Relaxed structures: amorphous Si59B23La18 oxide

A learned potential made each cell by melting and quenching, and DFT then relaxed it at 0 K.

A cell of the glass, with its volume free (B8La6O63Si21), relaxed in r2SCAN+rVV10:
98
Lattice="11.1254 0 0 0 11.1254 0 0 0 11.1254" pbc="T T T"
O 2.603 0.775 0.137
Si 5.723 2.883 0.181
La 0.726 7.438 0.227
O 4.292 3.622 0.251
O 6.889 6.512 0.536
O 6.937 3.91 0.628
O 1.897 4.875 0.749
O 5.848 10.162 0.749
O 2.794 8.741 0.867
O 8.598 9.32 0.853
O 5.873 1.638 1.233
O 9.158 2.084 1.173
La 10.833 3.983 1.159
Si 10.112 0.802 1.387
Si 3.165 4.068 1.355
O 0.454 1.497 1.543
Si 7.239 5.273 1.494
Si 2.069 1.221 1.566
O 10.727 8.646 1.641
Si 5.929 0.184 1.927
O 8.8 5.336 1.888
B 9.412 8.834 1.855
O 2.624 2.664 2.003
O 4.617 7.257 2.025
Si 3.249 8.069 2.255
O 3.92 4.805 2.578
O 2.269 0.069 2.711
O 10.852 6.05 2.708
O 2.064 7.011 2.664
O 9.796 11.081 2.729
O 4.623 0.002 2.84
O 6.384 5.416 2.848
O 7.174 0.045 2.943
B 3.417 10.549 3.022
Si 4.889 6.01 3.083
O 8.775 8.552 3.066
B 9.503 5.479 3.177
O 3.386 9.212 3.449
O 9.81 4.115 3.56
Si 1.112 6.061 3.569
Si 8.562 0.286 3.739
O 1.495 4.473 3.711
O 8.731 1.842 4.095
O 8.913 6.198 4.223
O 4.588 6.626 4.51
Si 8.996 7.778 4.462
Si 9.678 2.995 4.677
O 2.663 2.172 4.836
Si 1.541 3.35 4.892
O 0.111 2.572 4.958
O 1.039 6.657 5.054
O 10.373 8.205 5.237
O 8.675 10.659 5.163
O 7.809 8.25 5.508
B 0.391 7.656 5.734
O 4.187 0.545 5.801
La 4.83 8.49 5.849
B 3.34 1.562 5.872
O 8.965 3.407 6.063
O 1.89 4.202 6.231
Si 8.01 9.691 6.294
O 6.52 10.167 6.669
O 0.955 8.101 6.885
B 8.904 2.546 7.121
O 3.233 2.156 7.197
O 5.045 6.814 7.252
La 5.632 1.035 7.631
O 7.799 1.921 7.565
Si 2.591 3.635 7.572
O 3.281 9.156 7.643
O 8.952 9.623 7.62
O 10.08 2.339 7.878
Si 2.073 8.161 8.049
O 3.846 4.477 8.109
O 10.111 4.903 8.217
O 9.682 7.432 8.209
Si 4.218 6.058 8.369
O 2.704 6.707 8.517
O 1.355 3.484 8.61
B 9.443 8.739 8.561
Si 10.869 3.547 8.686
Si 9.445 6.103 9.124
O 7.807 6.007 9.277
O 1.421 8.725 9.43
O 5.372 10.617 9.381
O 5.13 6.12 9.732
O 6.132 2.323 9.847
O 6.547 8.354 9.91
O 9.708 9.067 9.857
La 8.479 1.856 10.031
Si 6.59 6.736 10.103
La 3.184 10.105 10.136
O 10.447 3.185 10.191
O 7.885 10.648 10.17
Si 6.45 9.902 10.363
O 10.211 6.01 10.544
B 9.111 9.964 10.809
O 10.026 11.093 11.116

A cell of the glass, with its volume free (B8La6O63Si21), relaxed in r2SCAN+rVV10:
98
Lattice="11.5911 0 0 0 11.5911 0 0 0 11.5911" pbc="T T T"
O 5.597 9.491 0.134
O 10.763 0.057 0.349
O 4.165 4.575 0.333
O 0.754 1.87 0.6
B 9.888 4.656 0.554
O 11.206 4.262 0.742
Si 9.155 7.167 0.696
B 0.035 0.836 1.037
O 7.792 7.842 1.095
O 10.438 8.047 1.262
O 9.435 5.657 1.385
B 4.423 4.103 1.581
La 7.318 9.966 1.788
O 5.703 4.211 2.1
O 0.355 0.409 2.408
O 3.438 3.524 2.359
O 9.705 2.313 2.523
O 7.418 0.552 2.745
Si 10.649 8.34 2.823
B 11.031 10.947 2.893
O 11.541 9.706 2.979
O 9.756 11.276 3.086
Si 8.866 1.127 3.153
O 0.74 2.984 3.287
O 9.187 8.583 3.454
O 2.672 1.287 3.62
Si 6.026 3.763 3.628
La 10.675 4.386 3.621
O 11.34 7.082 3.572
Si 1.057 1.496 3.656
Si 3.509 2.71 3.795
O 7.579 3.449 3.883
O 5.145 2.398 3.967
O 7.237 7.011 4.205
O 7.095 9.672 4.392
O 4.618 7.319 4.562
Si 8.028 8.369 4.595
O 5.648 4.924 4.676
O 2.028 7.633 4.71
O 8.706 1.377 4.818
O 0.292 0.884 4.94
Si 0.596 6.98 5.007
O 3.064 3.476 5.103
Si 5.931 6.481 5.058
Si 8.314 2.924 5.262
O 0.61 5.424 5.328
La 6.621 0.091 5.47
O 9.502 3.897 5.553
Si 3.393 7.616 5.596
O 8.759 8.243 6.019
O 11.386 7.85 6.106
O 3.551 9.116 6.177
O 7.124 2.581 6.364
Si 0.177 1.362 6.546
O 6.211 6.697 6.599
O 0.567 2.871 6.738
O 3.322 6.533 6.795
La 2.195 4.375 6.929
Si 10.12 8.476 6.868
O 10.382 10.056 7.002
O 5.248 10.912 7.005
O 10.278 1.052 7.128
O 1.138 0.318 7.331
B 6.377 3.058 7.431
Si 4.1 9.872 7.491
O 8.04 11.242 7.47
Si 9.637 11.293 7.733
O 5.285 2.384 7.812
B 2.336 0.27 7.946
O 6.754 4.232 8.051
O 2.871 10.64 8.208
O 3.006 1.422 8.304
O 9.917 7.82 8.321
B 8.062 4.446 8.465
La 5.197 6.599 8.599
O 4.797 8.915 8.585
O 8.811 3.326 8.734
O 8.486 5.684 8.671
Si 4.463 1.635 9.054
O 3.558 4.93 9.221
Si 8.755 7.177 9.252
O 7.383 7.987 9.286
La 6.676 10.293 9.302
O 9.949 11.143 9.349
O 5.285 0.412 9.613
O 11.129 2.93 10.082
Si 9.503 2.956 10.136
O 4.136 2.62 10.288
Si 3.446 4.058 10.562
O 8.959 1.547 10.675
O 9.436 6.971 10.712
Si 9.512 0.028 10.84
O 1.852 3.881 10.901
O 4.884 7.184 11.004
O 9.078 4.106 11.213
Si 0.489 3.248 11.368
B 5.239 8.306 11.406
O 8.327 10.69 11.369

A cell of the glass, with its volume free (B8La6O63Si21), relaxed in r2SCAN+rVV10:
98
Lattice="11.0027 0 0 0 11.0027 0 0 0 11.0027" pbc="T T T"
Si 1.969 0.77 0.032
O 5.963 4.411 0.11
O 0.158 6.015 0.237
O 7.925 2.234 0.321
O 0.631 1.589 0.396
O 9.905 3.491 0.445
O 4.838 7.047 0.622
B 8.333 7.422 0.604
O 1.76 3.881 0.721
O 2.258 7.376 0.738
O 9.686 7.812 0.738
La 4.003 3.452 0.819
O 7.966 6.149 0.877
Si 0.406 3.117 1.03
O 6.817 10.898 1.131
B 10.505 6.757 1.163
O 2.976 0.816 1.304
Si 3.685 7.76 1.416
O 3.841 9.364 1.522
O 5.63 2.358 2.05
La 7.156 4.232 2.025
Si 3.551 10.701 2.371
O 10.623 6.588 2.513
O 0.053 3.192 2.602
O 9.002 10.417 2.556
Si 7.388 10.565 2.586
O 4.699 4.687 2.76
O 3.618 7.19 2.983
O 4.806 0.337 3.082
B 5.571 1.523 3.156
B 9.889 7.555 3.224
O 6.764 9.189 3.182
O 7.074 0.926 3.431
O 8.604 7.314 3.537
O 2.457 10.364 3.512
Si 4.648 6.041 3.61
O 6.185 6.606 3.553
O 10.569 8.671 3.583
O 0.14 0.293 3.773
Si 9.998 10.199 3.83
O 2.27 2.016 3.907
Si 7.142 7.843 4
Si 0.156 3.815 4.075
Si 1.654 0.597 4.272
O 9.68 4.623 4.421
O 1.425 4.712 4.444
O 5.564 2.178 4.485
O 7.905 2.715 4.749
B 6.9 1.662 4.786
La 1.869 7.015 5.002
O 4.059 5.787 5.083
O 10.704 2.627 5.156
O 9.116 10.334 5.176
La 3.437 3.389 5.355
Si 9.236 3.352 5.39
O 7.072 8.114 5.561
O 0.911 8.927 5.774
O 1.828 0.408 5.895
O 6.934 0.73 5.856
Si 8.183 10.87 6.393
Si 1.8 9.941 6.585
O 3.373 9.415 6.678
O 5.683 4.046 6.854
O 9.026 3.559 6.981
O 6.51 6.252 7.031
O 2.228 6.76 7.178
Si 7.028 7.935 7.198
O 9.035 0.919 7.333
O 2.56 4.12 7.316
B 5.527 5.395 7.256
O 7.792 9.613 7.326
B 5.807 2.981 7.727
O 5.579 8.41 7.908
Si 8.588 2.351 7.973
Si 2.821 5.528 8.004
Si 4.283 9.327 8.015
O 4.637 2.387 8.124
O 1.261 10.089 8.137
O 6.985 2.522 8.215
O 4.505 5.687 8.173
O 8.043 7.495 8.42
O 4.702 10.827 8.444
Si 4.447 1.19 9.208
O 3.33 8.813 9.255
O 9.335 2.564 9.378
Si 1.777 9.258 9.426
La 9.028 9.285 9.435
O 2.334 5.687 9.594
O 0.847 7.949 9.658
O 7.827 0.134 9.764
O 2.945 1.388 9.848
La 6.244 6.435 10.033
O 5.494 1.39 10.432
Si 1.459 6.663 10.522
B 9.064 2.733 10.69
O 1.529 10.26 10.678
Si 7.008 0.897 10.884
O 7.543 8.311 10.968

A cell of the glass, with its volume free (B8La6O63Si21), relaxed in r2SCAN+rVV10:
98
Lattice="11.228 0 0 0 11.228 0 0 0 11.228" pbc="T T T"
O 10.521 4.688 0.042
O 5.18 9.082 0.578
O 9.037 9.978 0.614
O 7.636 1.069 0.69
O 11.16 2.209 0.725
O 4.69 6.215 0.727
Si 7.743 3.924 0.987
O 3.929 3.967 1.15
B 6.523 1.616 1.28
Si 10.592 3.618 1.252
O 7.612 5.493 1.433
O 6.537 2.975 1.547
B 4.404 5.179 1.586
O 8.282 7.989 1.647
O 5.47 0.84 1.653
O 9.074 3.399 1.746
O 1.199 9.118 1.724
B 8.473 9.35 1.69
O 0.303 4.144 2.438
Si 8.387 6.554 2.408
La 5.289 7.729 2.36
O 1.289 6.522 2.63
O 8.007 10.079 2.733
O 9.884 6.171 2.754
O 4.617 5.4 2.926
Si 1.431 8.13 2.943
Si 5.081 0.524 3.208
Si 0.109 5.583 3.184
O 4.599 10.19 3.365
O 3.006 8.245 3.486
O 7.398 6.716 3.685
O 3.981 1.54 3.782
O 6.516 0.629 3.969
O 9.037 1.113 3.966
Si 7.959 11.13 3.965
O 0.432 8.244 4.219
La 1.539 0.845 4.414
Si 3.712 9.355 4.511
O 11.104 10.537 4.514
La 4.289 3.768 4.585
O 10.709 2.583 4.679
O 0.089 5.226 4.759
B 9.422 2.092 4.854
O 1.963 3.359 4.969
B 11.187 9.297 4.985
B 7.188 6.588 5.087
O 4.852 8.441 5.223
O 8.121 10.176 5.254
O 2.714 10.265 5.283
Si 0.455 3.753 5.359
O 5.846 6.34 5.387
O 8.625 2.584 5.846
O 5.983 3.026 5.826
O 8.148 6.74 5.976
B 5.02 7.293 6.038
O 10.816 8.918 6.286
O 1.267 1.105 6.592
Si 7.175 2.336 6.619
O 7.056 0.724 6.841
Si 8.016 10.67 6.79
O 0.089 3.788 6.913
O 4.486 7.082 7.215
O 9.503 10.95 7.379
B 1.616 0.398 7.644
O 7.336 9.428 7.597
Si 10.686 9.835 7.623
La 8.785 7.056 8.116
O 0.87 10.509 8.095
O 7.29 2.855 8.16
Si 10.865 3.962 8.414
O 2.695 0.748 8.464
O 9.308 4.44 8.524
O 7.022 5.489 8.761
O 10.292 8.832 8.83
Si 7.762 4.109 9.03
O 0.424 5.257 8.982
Si 6.775 9.421 9.15
O 5.171 9.607 9.219
O 11.159 2.62 9.277
La 4.933 6.579 9.449
O 7.184 7.956 9.636
O 4.151 4.49 9.696
O 7.453 10.704 9.86
Si 2.656 0.861 10.065
O 3.119 8.384 10.235
O 9.707 0.712 10.316
O 1.082 0.527 10.483
Si 11.058 1.556 10.482
O 3.003 2.291 10.647
O 7.795 3.743 10.615
Si 0.573 5.48 10.599
Si 4.236 9.5 10.579
La 0.906 9.103 10.651
O 3.472 10.925 10.815
Si 3.283 3.874 10.87
O 0.428 7 10.945
Si 8.428 0.015 10.998
O 1.87 4.661 11.06

A cell of the glass, with its volume free (B9La7O66Si21), relaxed in r2SCAN+rVV10:
103
Lattice="11.6369 0 0 0 11.6369 0 0 0 11.6369" pbc="T T T"
O 2.826 8.963 0.215
O 7.301 4.167 0.393
O 9.935 4.582 0.644
O 3.34 6.4 0.564
O 8.5 0.191 0.711
O 10.002 9.172 0.832
O 0.505 10.654 1.019
Si 9.43 1.53 1.058
Si 3.108 7.872 1.345
Si 8.53 4.161 1.394
O 10.941 1.255 1.522
O 8.807 2.657 2.013
La 3.564 4.239 2.088
O 4.451 8.084 2.175
Si 11.573 11.555 2.227
Si 9.469 9.515 2.336
O 1.895 7.715 2.426
O 7.879 9.701 2.44
O 8.44 5.086 2.721
O 2.495 2.421 2.862
O 10.306 10.789 2.914
B 6.825 10.4 2.975
O 5.321 5.337 3.078
B 5.354 8.417 3.123
O 6.881 0.109 3.223
O 1.294 5.212 3.249
O 1.078 0.219 3.317
O 9.836 8.277 3.322
O 5.669 9.746 3.254
Si 1.602 6.731 3.676
Si 1.543 1.679 3.889
B 6.009 6.119 3.88
O 5.959 7.512 3.949
Si 8.422 5.14 4.318
O 4.999 1.69 4.445
O 0.225 2.4 4.446
Si 6.438 0.904 4.569
O 7.432 2.207 4.594
O 2.925 6.627 4.637
O 0.308 7.266 4.577
Si 10.349 7.599 4.664
O 6.985 5.614 4.818
O 9.669 6.107 4.771
O 3.651 4.014 4.878
O 9.054 3.792 5.066
B 8.57 2.502 5.196
La 11.611 4.436 5.155
O 2.51 1.562 5.303
Si 3.902 2.467 5.312
Si 3.231 5.417 5.723
O 6.552 11.605 5.843
O 9.28 1.576 5.952
O 9.916 8.347 6.026
O 1.838 5.051 6.47
O 4.39 5.862 6.702
O 4.164 2.505 6.937
O 2.709 10.279 7.185
Si 9.776 1.445 7.456
Si 9.172 8.225 7.484
O 7.649 8.707 7.517
O 11.075 4.514 7.587
O 1.025 8.205 7.642
La 2.173 1.078 7.802
O 11.348 1.904 7.796
O 6.396 2.117 7.844
O 4.912 9.429 7.844
B 4.001 10.412 7.777
B 5.17 2.613 7.911
La 5.746 7.17 7.881
La 6.677 11.167 8.008
O 9.41 6.716 8.082
O 0.381 10.783 8.102
O 9.522 11.623 8.095
O 4.299 0.047 8.185
Si 1.577 9.579 8.153
O 9.2 2.699 8.358
O 7.384 5.437 8.404
O 10.006 9.122 8.545
Si 10.762 3.314 8.562
La 0.97 6.173 8.589
B 8.637 5.779 8.735
Si 10.572 10.569 8.843
O 4.821 3.316 9.086
O 2.359 2.519 9.435
O 2.234 9.79 9.622
O 9.158 5.072 9.829
La 7.194 3.386 9.899
O 2.932 5.058 9.852
O 5.046 6.665 10.028
O 2.468 7.484 10.004
O 7.366 0.564 10.126
Si 3.463 3.495 10.069
O 11.154 3.516 10.099
O 10.661 10.776 10.436
O 11.528 6.048 10.598
Si 3.576 6.423 10.551
B 2.032 8.772 10.653
Si 10.502 4.893 10.811
O 0.587 8.682 10.932
B 8.236 0.767 11.09
O 9.082 1.957 11.101
O 3.944 3.404 11.579
Si 11.274 9.759 11.614
